Relaxed structures from a DFT study of a free-standing (011) film of 8 cation layers cut from polar orthorhombic (Pca21) HfO2; polar axis c, with 1 × (O replaced by 2 F) on each face per 37 Å² cell

They can include metastable forms, forms that only their symmetry keeps from distorting, and reference structures, such as a clean host or a free molecule. Many lattices were held, and may come from another functional. Learned potentials proposed many of the starting structures, and made any amorphous part.

A film (4 F, 16 Hf and 30 O atoms), relaxed in r2SCAN+rVV10:
50
Lattice="5.2247 0 0 0 7.1084 0 0 0 30.3" pbc="T T F"
F 0.017 6.642 7.005
O 4.203 1.716 8.722
Hf 0.268 0.079 8.816
O 1.519 1.723 8.76
F 3.701 4.44 9.099
O 1.046 5.18 9.121
Hf 0.291 3.272 9.26
O 4.063 6.812 10.296
Hf 2.937 1.586 10.367
Hf 2.512 5.351 10.643
O 1.46 0.068 10.652
O 1.801 3.321 10.82
O 4.542 2.807 10.93
O 3.902 5.063 12.204
Hf 5.133 6.975 12.349
O 3.383 1.005 12.422
O 1.312 5.335 12.374
Hf 0.267 3.527 12.59
O 0.827 1.551 12.918
O 4.145 3.261 14.076
Hf 2.901 5.194 14.118
Hf 2.546 1.651 14.226
O 1.593 3.544 14.208
O 4.639 6.415 14.24
O 1.94 6.844 14.624
O 3.87 1.425 15.848
O 1.252 1.729 16.015
Hf 5.092 3.296 15.98
O 3.465 4.782 16.007
Hf 0.301 6.946 16.139
O 0.838 4.964 16.404
O 1.904 6.846 17.561
Hf 2.87 1.466 17.71
O 4.218 3.173 17.79
Hf 2.451 4.849 17.797
O 4.5 7.08 17.89
O 1.613 3.042 18.268
O 3.65 5.029 19.491
O 1.014 5.199 19.485
O 3.64 1.55 19.656
Hf 5.097 3.175 19.791
Hf 4.831 6.815 19.929
O 0.885 1.261 20.145
Hf 2.345 5.023 21.087
O 3.301 6.83 21.333
Hf 2.438 1.745 21.432
O 1.15 3.397 21.38
O 3.675 3.403 21.393
F 0.698 6.183 21.728
F 2.223 1.415 23.295

A film (4 F, 16 Hf and 30 O atoms), relaxed in r2SCAN+rVV10:
50
Lattice="5.2247 0 0 0 7.1084 0 0 0 30.3" pbc="T T F"
F 5.167 6.714 6.996
O 4.12 1.775 8.732
Hf 0.189 0.144 8.809
O 1.435 1.787 8.76
F 3.622 4.513 9.096
O 0.967 5.244 9.117
Hf 0.208 3.337 9.263
O 3.99 6.868 10.306
Hf 2.854 1.657 10.376
O 1.385 0.122 10.639
Hf 2.426 5.406 10.642
O 1.727 3.389 10.809
O 4.464 2.886 10.935
O 3.822 5.116 12.224
Hf 5.045 7.043 12.309
O 3.303 1.089 12.407
O 1.217 5.396 12.378
Hf 0.202 3.555 12.621
O 0.767 1.591 12.864
O 1.629 3.567 14.131
Hf 2.833 5.219 14.088
Hf 2.445 1.649 14.248
O 4.153 3.321 14.163
O 4.471 6.606 14.232
O 1.823 6.831 14.615
O 0.865 1.696 15.72
O 3.455 4.915 16.037
O 3.486 1.649 16.056
Hf 4.934 3.277 16.138
Hf 0.16 6.942 16.074
O 0.754 4.981 16.339
O 1.847 6.884 17.434
Hf 2.343 4.904 17.684
O 4.521 0.187 17.93
O 1.418 3.044 17.937
Hf 2.805 1.409 18.011
O 4.029 3.288 18.028
O 3.355 5.506 19.37
O 0.863 5.039 19.511
Hf 0.174 3.021 19.644
O 1.206 1.193 19.665
Hf 4.965 6.758 19.941
O 3.826 1.563 19.99
Hf 2.387 5.08 21.046
O 1.624 3.177 21.186
F 4.2 3.903 21.208
Hf 2.402 1.175 21.494
O 1.164 6.637 21.552
O 3.696 6.651 21.57
F 2.665 1.715 23.304
